Relaxed structures from a DFT study of Y in place of Hf paired with a vacancy of O at the 180° domain wall on (010) in polar orthorhombic (Pca21) HfO2

They can include metastable forms and reference structures, such as a clean host or a free molecule. Learned potentials proposed many of the starting structures, and made any amorphous part.

The defect with the wall at one place (Hf55O111Y, charge +1), relaxed in r2SCAN+rVV10:
167
Lattice="5.0433 5.2312 0 -5.0433 5.2312 0 -0.0003 0.0004 35.0607" pbc="T T T"
O -1.25 1.355 0.243
O -3.773 6.47 0.246
O 1.271 6.47 0.246
O -1.25 6.586 0.245
Hf 0.046 2.788 1.173
Hf -2.476 5.041 1.175
Hf 2.567 5.041 1.176
Hf 0.046 8.019 1.174
O -3.123 3.27 2.118
O 1.921 3.27 2.117
O -0.599 4.562 2.117
O -0.6 9.793 2.117
O -0.599 1.944 2.898
O -3.118 5.89 2.899
O 1.925 5.89 2.899
O -0.598 7.176 2.899
Hf 0.053 0.173 3.852
Hf 0.053 5.404 3.852
Hf -2.468 7.665 3.853
Hf 2.575 7.665 3.853
O -1.214 3.856 4.791
O -3.735 3.985 4.791
O 1.308 3.985 4.791
O -1.214 9.087 4.791
O 1.308 1.371 5.226
O -1.212 6.471 5.227
O 3.831 6.471 5.227
O 1.309 6.602 5.227
Hf 0.049 2.791 6.162
Hf -2.473 5.054 6.163
Hf 2.571 5.054 6.163
Hf 0.049 8.022 6.161
O -3.129 3.283 7.12
O 1.915 3.283 7.12
O -0.606 4.565 7.119
O -0.606 9.796 7.119
O -0.614 1.957 7.9
O -3.134 5.894 7.901
O 1.909 5.894 7.9
O -0.613 7.188 7.9
Hf 0.029 0.185 8.84
Hf 0.029 5.417 8.839
Hf -2.492 7.668 8.841
Hf 2.551 7.668 8.841
O 1.252 3.871 9.772
O -1.27 3.987 9.771
O 3.773 3.987 9.771
O 1.252 9.101 9.772
O 1.279 1.376 10.23
O -1.242 6.482 10.233
O 3.802 6.482 10.232
O 1.279 6.607 10.231
Hf -0.024 2.805 11.13
Hf -2.546 5.057 11.133
Hf 2.498 5.058 11.133
Hf -0.024 8.034 11.133
O -1.899 3.292 12.105
O 3.142 3.29 12.105
O 0.621 4.573 12.107
O 0.619 9.805 12.104
O 0.6 1.961 12.881
O -1.926 5.902 12.885
O 3.119 5.905 12.882
O 0.597 7.194 12.883
Hf -0.059 0.194 13.808
Hf -0.061 5.417 13.812
Hf -2.584 7.68 13.809
Hf 2.464 7.683 13.812
O 1.208 3.862 14.782
O -1.31 4.003 14.788
O 3.729 4.005 14.779
O 1.211 9.107 14.777
O 1.193 1.253 15.217
O -1.325 1.396 15.206
O 1.195 6.484 15.207
O -1.328 6.628 15.211
Hf -0.059 2.801 16.137
Hf -2.583 5.078 16.129
Hf 2.46 5.073 16.12
Hf -0.065 8.049 16.107
O -1.908 3.317 17.124
O 3.142 3.32 17.14
O 0.602 4.568 17.113
O 0.601 9.803 17.121
O 0.598 1.959 17.911
O -1.942 5.932 17.877
O 3.12 5.911 17.852
O 0.595 7.192 17.851
Hf -0.076 0.188 18.821
Hf -0.069 5.465 18.784
Hf -2.589 7.706 18.823
Hf 2.414 7.68 18.778
O 1.189 3.925 19.744
O 1.21 9.121 19.746
O -1.325 4.027 19.758
O 3.715 4.026 19.84
O -1.368 1.42 20.155
O 1.17 6.474 20.229
O -1.344 6.655 20.203
O 1.155 1.332 20.339
Hf -0.16 2.901 20.962
Hf -2.586 5.095 21.177
Hf 2.464 5.071 21.176
Hf -0.044 8.042 21.166
O -4.326 4.541 22.072
O -1.808 3.371 22.179
O 0.697 4.342 22.217
O 3.241 3.381 22.267
O 3.192 6.05 22.776
O -1.965 5.991 22.893
O 0.611 7.12 22.876
Y 4.955 5.25 23.907
Hf -0.043 5.358 23.883
Hf 2.469 7.661 23.888
Hf -2.402 7.72 24.022
O 1.196 3.791 24.789
O -1.319 4.011 24.837
O 1.244 8.95 24.948
O 3.707 3.932 24.993
O -3.774 6.524 25.124
O 1.224 6.371 25.21
O -1.341 1.41 25.272
O -1.242 6.578 25.287
Hf -0.047 2.761 26.226
Hf -2.573 5.041 26.246
Hf 2.464 5.06 26.3
Hf -0.011 7.967 26.311
O -1.856 3.309 27.221
O 0.652 4.523 27.195
O 0.649 9.78 27.201
O -1.852 8.518 27.259
O 0.686 1.893 27.896
O -1.835 5.909 27.922
O 3.204 5.917 27.943
O 0.72 7.111 27.943
Hf -0.016 0.154 28.943
Hf -0.02 5.373 28.944
Hf -2.543 7.652 28.944
Hf 2.523 7.669 28.951
O 1.231 3.827 29.863
O -1.286 3.988 29.879
O 3.758 3.989 29.878
O 1.235 9.06 29.862
O -1.268 1.367 30.291
O -3.801 6.449 30.286
O 1.25 6.451 30.293
O -1.271 6.59 30.284
Hf -0.022 2.778 31.267
Hf -2.549 5.041 31.266
Hf 2.498 5.041 31.262
Hf -0.025 8.007 31.259
O -1.889 3.265 32.196
O 0.633 4.553 32.196
O -1.892 8.492 32.195
O 0.633 9.783 32.195
O 0.652 1.932 32.971
O -1.872 5.886 32.971
O 3.173 5.886 32.969
O 0.649 7.166 32.971
Hf -0.001 0.167 33.94
Hf 0 5.4 33.94
Hf -2.521 7.655 33.942
Hf 2.52 7.654 33.941
O -1.223 3.852 34.847
O -3.744 3.974 34.847
O 1.3 3.974 34.846
O -1.223 9.083 34.848

The defect with the wall at one place (Hf55O111Y, charge +1), relaxed in r2SCAN+rVV10:
167
Lattice="5.0433 5.2312 0 -5.0433 5.2312 0 -0.0003 0.0004 35.0607" pbc="T T T"
O 1.168 1.231 0.222
O 1.168 6.463 0.223
O -1.356 6.586 0.224
O 3.688 6.587 0.225
Hf -0.054 2.779 1.125
Hf -2.576 5.033 1.121
Hf 2.468 5.035 1.125
Hf -0.055 8.009 1.126
O 1.819 3.263 2.097
O -0.708 4.542 2.099
O 4.339 4.544 2.099
O 1.818 8.495 2.099
O -0.682 1.935 2.879
O -3.212 5.872 2.873
O 1.837 5.87 2.877
O -0.685 7.161 2.874
Hf -0.029 0.154 3.802
Hf -0.033 5.382 3.804
Hf -2.556 7.638 3.799
Hf 2.491 7.648 3.803
O -1.309 3.828 4.785
O -3.826 3.971 4.777
O 1.213 3.956 4.775
O -1.306 9.058 4.771
O 1.234 1.351 5.215
O -1.294 6.431 5.194
O 3.753 6.435 5.204
O 1.231 6.583 5.198
Hf -0.041 2.752 6.127
Hf -2.563 5.032 6.133
Hf 2.486 5.018 6.099
Hf -0.041 7.988 6.109
O 1.799 3.272 7.132
O -0.729 4.504 7.127
O 4.313 4.508 7.129
O 1.796 8.502 7.118
O 1.812 5.872 7.836
O -0.725 7.134 7.826
O -0.684 1.897 7.875
O -3.232 5.865 7.909
Hf -0.044 0.109 8.814
Hf 0.003 5.387 8.769
Hf -2.558 7.635 8.811
Hf 2.482 7.605 8.78
O -1.317 3.799 9.769
O 1.211 3.954 9.806
O -1.299 9.013 9.799
O 1.222 9.151 9.791
O -1.263 6.414 10.134
O 3.733 6.366 10.176
O 1.225 6.627 10.184
O -3.788 6.519 10.351
Hf -2.461 4.961 10.994
Hf -0.065 2.73 11.171
Hf 2.419 5.031 11.173
Hf -0.084 7.996 11.17
O 4.006 4.318 12.23
O -0.803 4.482 12.153
O 1.622 3.239 12.253
O -3.471 3.701 12.35
O -1.011 6.979 12.74
O -0.881 1.876 12.757
O 1.653 6.085 12.765
Y -0.023 0.102 13.853
Hf -0.022 5.42 13.866
Hf 2.525 7.731 13.911
Hf -2.417 7.911 13.938
O -1.172 3.86 14.804
O 1.333 4.155 14.862
O 1.346 1.501 14.993
O -3.664 4.038 14.955
O -1.202 9.073 14.981
O -1.219 6.497 15.224
O 1.261 6.683 15.201
O 3.763 6.557 15.295
Hf 0.062 2.803 16.216
Hf -2.438 5.102 16.246
Hf 2.562 5.144 16.282
Hf 0.087 8.044 16.309
O 1.869 3.331 17.182
O -0.642 4.56 17.182
O 4.379 4.582 17.238
O -3.161 3.346 17.259
O -0.67 1.966 17.92
O -3.235 5.99 17.857
O 1.813 5.978 17.928
O -0.694 7.163 17.931
Hf 0.019 0.211 18.931
Hf 0.008 5.424 18.938
Hf -2.512 7.717 18.919
Hf 2.549 7.71 18.954
O -1.233 3.877 19.866
O -3.758 4.04 19.868
O 1.285 4.031 19.857
O -1.24 9.101 19.863
O 1.28 1.415 20.265
O -1.256 6.49 20.276
O 3.797 6.492 20.287
O 1.267 6.633 20.286
Hf 0.024 2.814 21.258
Hf -2.504 5.084 21.256
Hf 2.54 5.078 21.253
Hf 0.014 8.047 21.252
O -3.164 3.302 22.187
O 1.878 3.303 22.187
O -0.643 4.587 22.189
O 4.396 4.587 22.191
O -0.665 1.969 22.963
O -3.195 5.921 22.96
O 1.856 5.916 22.965
O -0.669 7.197 22.959
Hf -0.022 0.197 23.934
Hf -0.019 5.429 23.932
Hf -2.542 7.683 23.932
Hf 2.501 7.683 23.929
O 1.197 3.876 24.837
O -1.323 4 24.839
O 3.72 3.999 24.84
O 1.197 9.108 24.837
O 1.226 1.38 25.299
O -1.297 6.494 25.295
O 3.746 6.493 25.297
O 1.226 6.613 25.299
Hf -0.075 2.808 26.225
Hf -2.596 5.06 26.222
Hf 2.446 5.06 26.223
Hf -0.075 8.04 26.225
O -1.956 3.285 27.169
O 3.088 3.286 27.17
O 0.568 4.578 27.17
O 0.568 9.809 27.17
O -1.963 5.903 27.95
O 0.556 1.955 27.951
O 3.08 5.903 27.95
O 0.556 7.186 27.951
Hf -0.099 0.18 28.903
Hf -0.099 5.411 28.903
Hf -2.62 7.674 28.901
Hf 2.423 7.674 28.901
O 1.163 3.859 29.843
O -1.357 3.989 29.843
O 3.686 3.99 29.844
O 1.163 9.09 29.843
O 1.162 1.243 30.279
O 1.163 6.474 30.279
O -1.36 6.604 30.279
O 3.683 6.604 30.279
Hf -0.103 2.79 31.213
Hf -2.626 5.051 31.211
Hf 2.418 5.051 31.211
Hf -0.103 8.021 31.213
O -1.976 3.276 32.171
O 3.067 3.276 32.171
O 0.548 4.56 32.172
O 0.548 9.791 32.172
O 0.545 1.946 32.953
O -1.974 5.885 32.952
O 3.069 5.885 32.953
O 0.545 7.178 32.953
Hf -0.1 0.171 33.891
Hf -0.1 5.402 33.891
Hf -2.622 7.655 33.889
Hf 2.422 7.655 33.889
O -1.326 3.853 34.824
O 1.194 3.967 34.826
O -1.326 9.084 34.824
O 1.194 9.198 34.826

The defect with the wall at one place (Hf55O111Y, charge +1), relaxed in r2SCAN+rVV10:
167
Lattice="5.0433 5.2312 0 -5.0433 5.2312 0 -0.0003 0.0004 35.0607" pbc="T T T"
O -1.27 1.366 0.235
O -3.792 6.477 0.236
O 1.251 6.477 0.236
O -1.27 6.597 0.235
Hf 0.027 2.796 1.151
Hf -2.495 5.05 1.152
Hf 2.549 5.05 1.152
Hf 0.027 8.027 1.15
O -3.143 3.281 2.108
O 1.901 3.281 2.108
O -0.619 4.569 2.108
O -0.62 9.8 2.108
O -0.612 1.956 2.889
O -3.132 5.897 2.889
O 1.911 5.897 2.889
O -0.612 7.187 2.889
Hf 0.039 0.182 3.829
Hf 0.039 5.414 3.828
Hf -2.482 7.673 3.83
Hf 2.56 7.673 3.83
O -1.233 3.866 4.781
O -3.754 3.993 4.781
O 1.29 3.994 4.781
O -1.232 9.097 4.782
O 1.297 1.381 5.217
O -1.224 6.479 5.217
O 3.819 6.479 5.217
O 1.297 6.612 5.217
Hf 0.034 2.8 6.137
Hf -2.488 5.063 6.139
Hf 2.555 5.064 6.14
Hf 0.033 8.03 6.14
O -3.145 3.294 7.109
O 1.898 3.294 7.108
O -0.624 4.571 7.111
O -0.622 9.802 7.11
O -0.623 1.968 7.888
O -3.147 5.901 7.891
O 1.9 5.9 7.893
O -0.625 7.197 7.892
Hf 0.017 0.198 8.815
Hf 0.018 5.423 8.82
Hf -2.508 7.674 8.817
Hf 2.543 7.678 8.819
O 1.24 3.873 9.761
O -1.278 3.991 9.766
O 3.76 3.993 9.757
O 1.243 9.117 9.757
O 1.268 1.387 10.229
O -1.254 6.489 10.224
O 3.792 6.489 10.22
O 1.269 6.623 10.22
Hf -0.036 2.809 11.123
Hf -2.56 5.069 11.115
Hf 2.484 5.065 11.105
Hf -0.042 8.055 11.092
O -1.915 3.298 12.091
O 3.134 3.302 12.106
O 0.595 4.587 12.079
O 0.593 9.821 12.088
O 0.584 1.972 12.914
O -1.956 5.918 12.88
O 3.103 5.895 12.858
O 0.58 7.207 12.856
Hf -0.071 0.19 13.807
Hf -0.065 5.469 13.769
Hf -2.583 7.702 13.809
Hf 2.419 7.675 13.765
O 1.196 3.931 14.723
O -1.319 4.021 14.735
O 1.217 9.127 14.725
O 3.721 4.018 14.819
O -1.359 1.414 15.146
O 1.179 6.477 15.217
O -1.335 6.65 15.192
O 1.165 1.337 15.327
Hf -0.153 2.903 15.942
Hf -0.037 8.042 16.148
Hf -2.579 5.094 16.16
Hf 2.471 5.069 16.158
O -4.321 4.542 17.053
O -1.802 3.37 17.16
O 3.247 3.38 17.248
O 0.702 4.341 17.198
O 3.189 6.046 17.763
O -1.961 5.989 17.877
O 0.612 7.123 17.86
Y 4.956 5.25 18.889
Hf -0.04 5.358 18.865
Hf 2.472 7.661 18.871
Hf -2.399 7.719 19.004
O 1.198 3.791 19.771
O -1.317 4.012 19.82
O 1.245 8.95 19.93
O 3.708 3.932 19.975
O -3.772 6.524 20.105
O 1.226 6.371 20.192
O -1.339 1.41 20.254
O -1.239 6.578 20.269
Hf -0.046 2.76 21.208
Hf -2.571 5.041 21.228
Hf 2.465 5.06 21.282
Hf -0.01 7.967 21.294
O -1.855 3.31 22.204
O 0.654 4.522 22.179
O -1.849 8.519 22.243
O 0.652 9.779 22.185
O 0.686 1.892 22.877
O -1.835 5.91 22.902
O 3.203 5.918 22.924
O 0.719 7.11 22.924
Hf -0.019 0.153 23.925
Hf -0.023 5.372 23.926
Hf -2.547 7.653 23.925
Hf 2.52 7.67 23.933
O 1.226 3.823 24.851
O -1.291 3.993 24.867
O 3.753 3.994 24.867
O 1.23 9.056 24.85
O -1.271 1.374 25.269
O -3.803 6.443 25.265
O 1.247 6.445 25.272
O -1.274 6.597 25.263
Hf 2.497 5.044 26.248
Hf -0.026 8.003 26.244
Hf -0.024 2.775 26.253
Hf -2.55 5.045 26.252
O -1.869 3.281 27.201
O 0.654 4.537 27.201
O -1.871 8.509 27.2
O 0.653 9.767 27.2
O 0.666 1.913 27.936
O -1.858 5.905 27.936
O 3.186 5.906 27.934
O 0.662 7.147 27.937
Hf -0.021 0.16 28.925
Hf -0.021 5.393 28.925
Hf -2.542 7.664 28.927
Hf 2.499 7.663 28.926
O 1.234 3.84 29.859
O -1.288 3.987 29.859
O 3.755 3.987 29.859
O 1.234 9.071 29.859
O -1.282 1.367 30.283
O -3.804 6.46 30.284
O 1.239 6.46 30.284
O -1.282 6.598 30.284
Hf -0.031 2.784 31.239
Hf -2.552 5.046 31.241
Hf 2.491 5.046 31.241
Hf -0.031 8.016 31.24
O -1.898 3.273 32.185
O 3.145 3.273 32.185
O 0.622 4.56 32.184
O 0.622 9.792 32.185
O 0.632 1.945 32.962
O -1.891 5.891 32.963
O 3.152 5.891 32.963
O 0.632 7.176 32.963
Hf -0.018 0.177 33.917
Hf -0.018 5.408 33.917
Hf -2.54 7.663 33.918
Hf 2.504 7.663 33.918
O -1.243 3.862 34.838
O -3.764 3.981 34.836
O 1.279 3.981 34.836
O -1.243 9.094 34.838

The defect with the wall at one place (Hf55O111Y, charge +1), relaxed in r2SCAN+rVV10:
167
Lattice="5.0433 5.2312 0 -5.0433 5.2312 0 -0.0003 0.0004 35.0607" pbc="T T T"
O -1.272 1.369 0.234
O -3.795 6.481 0.235
O 1.248 6.481 0.235
O -1.272 6.6 0.234
Hf 0.024 2.8 1.151
Hf -2.498 5.055 1.153
Hf 2.545 5.055 1.152
Hf 0.024 8.031 1.15
O -3.149 3.287 2.11
O 1.894 3.288 2.11
O -0.625 4.572 2.109
O -0.625 9.803 2.109
O -0.618 1.961 2.887
O -3.138 5.903 2.888
O 1.906 5.903 2.888
O -0.618 7.192 2.887
Hf 0.035 0.188 3.828
Hf 0.035 5.419 3.828
Hf -2.486 7.68 3.83
Hf 2.557 7.68 3.83
O -1.237 3.869 4.787
O -3.758 4.004 4.787
O 1.285 4.004 4.787
O -1.237 9.099 4.787
O 1.292 1.394 5.213
O -1.229 6.479 5.214
O 3.815 6.48 5.215
O 1.292 6.625 5.213
Hf 0.025 2.804 6.141
Hf -2.497 5.074 6.142
Hf 2.546 5.074 6.144
Hf 0.025 8.035 6.142
O -3.178 3.319 7.133
O 1.866 3.318 7.132
O -0.656 4.564 7.131
O 4.389 4.565 7.132
O -0.648 1.962 7.876
O -3.17 5.929 7.874
O 1.875 5.926 7.874
O -0.651 7.19 7.874
Hf 0.023 0.2 8.818
Hf 0.021 5.427 8.819
Hf -2.5 7.69 8.821
Hf 2.547 7.696 8.822
O -1.252 3.88 9.796
O -3.772 4.022 9.789
O 1.271 4.012 9.789
O -1.248 9.111 9.791
O 1.288 1.401 10.226
O -1.234 6.494 10.219
O 3.811 6.491 10.224
O 1.286 6.635 10.21
Hf 0.021 2.813 11.146
Hf -2.503 5.085 11.144
Hf 2.54 5.074 11.124
Hf 0.022 8.05 11.123
O -3.156 3.313 12.098
O 1.894 3.309 12.116
O -0.64 4.589 12.113
O 4.398 4.588 12.136
O -0.62 1.986 12.914
O -3.153 5.917 12.934
O 1.857 5.928 12.863
O -0.64 7.234 12.889
Hf 0.016 0.18 13.832
Hf 0.001 5.476 13.794
Hf -2.51 7.699 13.833
Hf 2.496 7.657 13.793
O 1.219 3.928 14.72
O -1.299 4.007 14.729
O 1.247 9.098 14.73
O 3.751 3.982 14.811
O -1.262 6.496 15.223
O 3.766 6.482 15.196
O 1.261 6.595 15.245
O 1.258 1.452 15.331
Hf -0.136 2.898 15.937
Hf 2.494 5.044 16.163
Hf -2.56 5.073 16.168
Hf -0.019 8.036 16.15
O -4.366 4.59 17.01
O -1.828 3.319 17.14
O 3.216 3.339 17.223
O 0.663 4.358 17.176
O 3.121 5.988 17.82
O -1.972 5.95 17.903
O 0.578 7.152 17.897
Y 4.966 5.247 18.892
Hf -0.029 5.356 18.872
Hf 2.473 7.646 18.885
Hf -2.386 7.702 19.004
O 1.214 3.79 19.759
O -1.302 3.996 19.815
O 1.257 8.955 19.93
O 3.724 3.917 19.969
O -3.764 6.525 20.11
O 1.236 6.375 20.209
O -1.324 1.399 20.263
O -1.23 6.562 20.28
Hf -0.032 2.758 21.205
Hf -2.559 5.034 21.229
Hf 2.48 5.051 21.279
Hf 0.001 7.963 21.294
O -1.847 3.304 22.201
O 0.662 4.52 22.174
O -1.844 8.511 22.239
O 0.658 9.776 22.184
O 0.69 1.89 22.879
O -1.833 5.902 22.907
O 3.205 5.911 22.925
O 0.72 7.111 22.93
Hf -0.013 0.15 23.925
Hf -0.016 5.369 23.925
Hf -2.54 7.649 23.926
Hf 2.525 7.666 23.933
O 1.232 3.821 24.85
O 1.237 9.054 24.85
O -1.285 3.989 24.866
O 3.76 3.99 24.865
O -1.265 1.37 25.269
O -3.797 6.441 25.265
O 1.253 6.442 25.272
O -1.267 6.593 25.264
Hf 2.502 5.042 26.248
Hf -0.021 8.001 26.244
Hf -0.019 2.773 26.252
Hf -2.545 5.042 26.252
O -1.864 3.279 27.201
O 0.658 4.536 27.201
O -1.866 8.506 27.199
O 0.657 9.766 27.199
O 0.669 1.912 27.935
O -1.856 5.904 27.936
O 3.189 5.905 27.933
O 0.665 7.146 27.936
Hf -0.019 0.159 28.924
Hf -0.018 5.392 28.924
Hf -2.54 7.663 28.926
Hf 2.501 7.662 28.925
O 1.236 3.84 29.859
O -1.287 3.987 29.858
O 3.756 3.987 29.858
O 1.235 9.071 29.859
O -1.28 1.367 30.282
O -3.803 6.461 30.284
O 1.241 6.461 30.284
O -1.28 6.598 30.284
Hf -0.03 2.786 31.238
Hf -2.551 5.047 31.24
Hf 2.492 5.047 31.24
Hf -0.03 8.017 31.239
O -1.898 3.274 32.184
O 3.145 3.274 32.184
O 0.622 4.562 32.184
O 0.622 9.793 32.184
O 0.631 1.947 32.962
O -1.892 5.893 32.962
O 3.151 5.893 32.962
O 0.631 7.178 32.962
Hf -0.02 0.18 33.916
Hf -0.02 5.411 33.916
Hf -2.541 7.666 33.918
Hf 2.502 7.666 33.918
O -1.246 3.866 34.838
O -3.766 3.984 34.836
O 1.277 3.984 34.836
O -1.246 9.097 34.838

The defect with the wall at one place (Hf55O111Y, charge +1), relaxed in r2SCAN+rVV10:
167
Lattice="5.0433 5.2312 0 -5.0433 5.2312 0 -0.0003 0.0004 35.0607" pbc="T T T"
O 1.191 1.25 0.23
O 1.191 6.481 0.23
O -1.332 6.601 0.233
O 3.711 6.601 0.233
Hf -0.034 2.795 1.147
Hf -2.555 5.05 1.144
Hf 2.488 5.05 1.144
Hf -0.034 8.026 1.147
O 1.84 3.277 2.105
O -0.685 4.561 2.105
O 4.359 4.561 2.105
O 1.84 8.508 2.104
O -0.671 1.945 2.884
O -3.196 5.887 2.883
O 1.848 5.887 2.883
O -0.671 7.177 2.884
Hf -0.021 0.168 3.824
Hf -0.02 5.399 3.824
Hf -2.542 7.66 3.821
Hf 2.501 7.659 3.821
O -1.292 3.842 4.782
O -3.815 3.978 4.782
O 1.228 3.978 4.783
O -1.292 9.074 4.782
O 1.238 1.367 5.208
O -1.285 6.451 5.207
O 3.759 6.452 5.209
O 1.238 6.598 5.209
Hf -0.031 2.771 6.136
Hf -2.552 5.041 6.132
Hf 2.491 5.042 6.135
Hf -0.031 8.002 6.136
O 1.81 3.281 7.127
O -0.717 4.523 7.129
O 4.33 4.525 7.128
O 1.809 8.513 7.128
O -0.699 1.918 7.87
O -3.229 5.886 7.865
O 1.819 5.885 7.867
O -0.703 7.145 7.865
Hf -0.026 0.149 8.812
Hf -0.03 5.378 8.813
Hf -2.553 7.64 8.809
Hf 2.493 7.65 8.812
O -1.304 3.821 9.799
O -3.821 3.973 9.79
O 1.217 3.96 9.789
O -1.302 9.051 9.785
O 1.24 1.352 10.221
O -1.288 6.426 10.202
O 3.759 6.431 10.209
O 1.238 6.584 10.207
Hf -0.037 2.75 11.136
Hf -2.558 5.029 11.143
Hf 2.492 5.017 11.111
Hf -0.036 7.985 11.123
O 1.806 3.267 12.137
O -0.721 4.503 12.139
O 4.325 4.511 12.131
O 1.806 8.494 12.126
O -0.722 7.13 12.84
O -0.685 1.894 12.883
O -3.229 5.857 12.917
O 1.814 5.864 12.855
Hf -0.05 0.113 13.825
Hf -0.003 5.387 13.786
Hf -2.568 7.631 13.818
Hf 2.482 7.6 13.792
O -1.318 3.802 14.77
O 1.204 3.941 14.809
O -1.311 9.023 14.77
O 1.217 9.139 14.79
O -1.269 6.433 15.162
O 3.731 6.386 15.194
O 1.228 6.615 15.213
O -3.798 6.502 15.346
Hf -2.463 4.949 15.993
Hf -0.056 2.73 16.185
Hf 2.423 5.021 16.169
Hf -0.091 8.009 16.155
O 4.095 4.394 17.137
O -0.746 4.525 17.12
O 1.7 3.185 17.224
O -3.417 3.68 17.344
O -0.847 1.938 17.815
O 1.704 6.012 17.826
O -0.937 7.053 17.813
Y -0.062 0.099 18.854
Hf -0.074 5.433 18.883
Hf 2.467 7.679 18.928
Hf -2.478 7.882 18.986
O 1.163 3.945 19.844
O -1.356 4.04 19.791
O 3.677 4.012 19.938
O 1.314 1.396 20.038
O 1.224 9.035 19.954
O 1.193 6.579 20.239
O -1.281 6.544 20.268
O 3.702 6.584 20.316
Hf -0.082 2.826 21.201
Hf -2.594 5.089 21.235
Hf 2.42 5.131 21.288
Hf -0.062 8.034 21.286
O -1.892 3.348 22.191
O 3.114 3.341 22.21
O -4.445 4.615 22.185
O 0.578 4.599 22.187
O 0.632 1.948 22.861
O -1.903 5.958 22.926
O 0.637 7.193 22.946
O 3.119 5.958 22.966
Hf -0.074 0.207 23.925
Hf -0.076 5.433 23.934
Hf -2.597 7.707 23.921
Hf 2.463 7.724 23.937
O 1.174 3.876 24.85
O -1.343 4.04 24.866
O 3.704 4.037 24.86
O 1.178 9.114 24.854
O 1.187 1.269 25.257
O -1.324 1.425 25.279
O 1.196 6.502 25.281
O -1.331 6.648 25.274
Hf -2.605 5.093 26.247
Hf 2.445 5.089 26.243
Hf -0.078 8.051 26.247
Hf -0.076 2.824 26.253
O -1.926 3.327 27.201
O 3.116 3.322 27.199
O 0.601 4.584 27.199
O 0.597 9.815 27.198
O 0.608 1.953 27.935
O -1.916 5.943 27.938
O 3.128 5.944 27.935
O 0.6 7.19 27.941
Hf -0.079 0.195 28.925
Hf -0.078 5.428 28.924
Hf -2.597 7.698 28.923
Hf 2.443 7.698 28.922
O 1.177 3.87 29.856
O -1.343 4.017 29.858
O 3.7 4.017 29.858
O 1.177 9.103 29.857
O 1.183 1.259 30.283
O -1.34 1.395 30.282
O 1.183 6.49 30.284
O -1.34 6.626 30.284
Hf -0.088 2.809 31.237
Hf -2.61 5.07 31.235
Hf 2.433 5.07 31.235
Hf -0.087 8.04 31.238
O -1.959 3.292 32.181
O 3.084 3.293 32.181
O 0.566 4.58 32.183
O 0.566 9.812 32.183
O 0.57 1.961 32.961
O -1.949 5.906 32.96
O 3.094 5.906 32.96
O 0.57 7.192 32.961
Hf -0.078 0.188 33.914
Hf -0.078 5.419 33.914
Hf -2.599 7.673 33.911
Hf 2.444 7.673 33.911
O -1.302 3.868 34.832
O -3.826 3.986 34.835
O 1.218 3.986 34.835
O -1.302 9.099 34.832
